Relaxed surfaces of NdRh3B2 (P6/mmm)

Miller indices refer to the conventional cell with roughly a = 5.4 Å, c = 3.1 Å. A slab's termination, or an adsorbate's site, needn't be the most stable one. Unless it was free, the lattice is the bulk crystal's, which may come from another functional.

A (10-10) slab with NdRh beyond the crystal's formula (B4Nd3Rh7), relaxed in r2SCAN+rVV10:
14
Lattice="3.1118 0 0 0 5.446 0 0 0 24.9528" pbc="T T F"
Rh 1.556 2.723 7.76
Nd 0 0 7.926
B 0 2.723 9.121
Rh 1.556 1.367 10.138
Rh 1.556 4.079 10.138
B 0 0 10.88
Rh 1.556 0 12.476
Nd 0 2.723 12.476
B 0 0 14.073
Rh 1.556 1.367 14.815
Rh 1.556 4.079 14.815
B 0 2.723 15.832
Nd 0 0 17.026
Rh 1.556 2.723 17.193

A (10-10) slab with Nd3Rh3 beyond the crystal's formula (B10Nd8Rh18), relaxed in r2SCAN+rVV10:
36
Lattice="3.1118 0 0 0 10.892 0 0 0 29.6692" pbc="T T F"
Rh 1.556 2.734 7.821
Nd 0 0.113 8.036
Nd 0 5.351 8.046
B 0 2.727 9.245
Rh 1.556 6.865 10.114
Rh 1.556 9.473 10.098
Rh 1.556 1.361 10.167
Rh 1.556 4.091 10.177
B 0 5.652 10.826
B 0 10.681 10.811
Nd 0 2.733 12.5
Rh 1.556 5.451 12.485
Nd 0 8.165 12.527
Rh 1.556 10.89 12.465
B 0 5.467 14.029
B 0 10.873 14.006
Rh 1.556 1.364 14.804
Rh 1.556 4.085 14.835
Rh 1.556 9.531 14.835
Rh 1.556 6.805 14.865
B 0 2.703 15.64
B 0 8.188 15.663
Nd 0 0.004 17.143
Rh 1.556 2.718 17.184
Nd 0 5.436 17.169
Rh 1.556 8.171 17.204
B 0 2.517 18.843
B 0 8.38 18.858
Rh 1.556 4.078 19.492
Rh 1.556 6.808 19.502
Rh 1.556 1.304 19.555
Rh 1.556 9.588 19.571
B 0 5.442 20.424
Nd 0 2.818 21.623
Nd 0 8.056 21.634
Rh 1.556 5.435 21.848

A (10-10) slab with B2NdRh beyond the crystal's formula (B12Nd6Rh16), relaxed in r2SCAN+rVV10:
34
Lattice="6.2235 0 0 3.1118 5.446 0 0 0 29.6692" pbc="T T F"
Nd 6.224 0.004 8.22
B 6.224 2.581 9.684
B 3.112 2.86 9.658
Rh 1.685 1.372 10.036
Rh 4.539 1.372 10.036
Rh 4.792 4.07 10.041
Rh 7.655 4.07 10.041
B 6.224 5.445 10.913
B 6.224 0.008 10.956
Rh 1.585 0.003 12.457
Rh 4.638 0.003 12.457
Nd 6.224 2.641 12.549
Nd 3.112 2.812 12.514
B 6.224 0.013 14.047
B 6.224 5.436 14.08
Rh 1.59 1.362 14.835
Rh 4.633 1.362 14.835
Rh 4.668 4.085 14.835
Rh 7.779 4.085 14.835
B 3.112 2.733 15.59
B 6.224 2.71 15.623
Nd 6.224 0.082 17.12
Rh 1.585 2.72 17.212
Rh 4.638 2.72 17.212
Nd 6.224 5.357 17.155
B 6.224 2.715 18.714
B 3.112 2.724 18.757
Rh 1.685 1.351 19.634
Rh 4.539 1.351 19.634
Rh 4.544 4.099 19.628
Rh 7.904 4.099 19.628
B 6.224 0.142 19.985
B 6.224 5.309 20.011
Nd 6.224 2.719 21.449
